Relaxed crystal structures

HoTm6S8 (Fm-3m), relaxed in r2SCAN:
{"group": "Fm-3m", "cell": {"a": 10.807}, "sites": [["Ho", "4a", 0, 0, 0], ["Tm", "24d", 0, 0.25, 0.25], ["S", "8c", 0.25, 0.25, 0.25], ["S", "24e", 0.2521, 0, 0]]}

Tm8CAs6 (Fm-3m), relaxed in r2SCAN:
{"group": "Fm-3m", "cell": {"a": 11.266}, "sites": [["C", "4a", 0, 0, 0], ["As", "24d", 0, 0.25, 0.25], ["Tm", "8c", 0.25, 0.25, 0.25], ["Tm", "24e", 0.2229, 0, 0]]}

Ca2Tm6CP6 (Fm-3m), relaxed in r2SCAN:
{"group": "Fm-3m", "cell": {"a": 11.166}, "sites": [["C", "4a", 0, 0, 0], ["P", "24d", 0, 0.25, 0.25], ["Ca", "8c", 0.25, 0.25, 0.25], ["Tm", "24e", 0.2216, 0, 0]]}

La2Tm6CP6 (Fm-3m), relaxed in r2SCAN:
{"group": "Fm-3m", "cell": {"a": 11.329}, "sites": [["C", "4a", 0, 0, 0], ["P", "24d", 0, 0.25, 0.25], ["La", "8c", 0.25, 0.25, 0.25], ["Tm", "24e", 0.2228, 0, 0]]}

Y8CP6 (Fm-3m), relaxed in r2SCAN:
{"group": "Fm-3m", "cell": {"a": 11.231}, "sites": [["C", "4a", 0, 0, 0], ["P", "24d", 0, 0.25, 0.25], ["Y", "8c", 0.25, 0.25, 0.25], ["Y", "24e", 0.2273, 0, 0]]}

Dy8CP6 (Fm-3m), relaxed in r2SCAN:
{"group": "Fm-3m", "cell": {"a": 11.195}, "sites": [["C", "4a", 0, 0, 0], ["P", "24d", 0, 0.25, 0.25], ["Dy", "8c", 0.25, 0.25, 0.25], ["Dy", "24e", 0.2272, 0, 0]]}

Y8P6N (Fm-3m), relaxed in r2SCAN:
{"group": "Fm-3m", "cell": {"a": 11.161}, "sites": [["N", "4a", 0, 0, 0], ["P", "24d", 0, 0.25, 0.25], ["Y", "8c", 0.25, 0.25, 0.25], ["Y", "24e", 0.2286, 0, 0]]}

Rb6SrF8 (Fm-3m), relaxed in r2SCAN:
{"group": "Fm-3m", "cell": {"a": 11.244}, "sites": [["Sr", "4a", 0, 0, 0], ["Rb", "24d", 0, 0.25, 0.25], ["F", "8c", 0.25, 0.25, 0.25], ["F", "24e", 0.2141, 0, 0]]}

Rb6CaF8 (Fm-3m), relaxed in r2SCAN:
{"group": "Fm-3m", "cell": {"a": 11.128}, "sites": [["Ca", "4a", 0, 0, 0], ["Rb", "24d", 0, 0.25, 0.25], ["F", "8c", 0.25, 0.25, 0.25], ["F", "24e", 0.2043, 0, 0]]}

Tm8SiP6 (Fm-3m), relaxed in r2SCAN:
{"group": "Fm-3m", "cell": {"a": 11.155}, "sites": [["Si", "4a", 0, 0, 0], ["P", "24d", 0, 0.25, 0.25], ["Tm", "8c", 0.25, 0.25, 0.25], ["Tm", "24e", 0.2467, 0, 0]]}
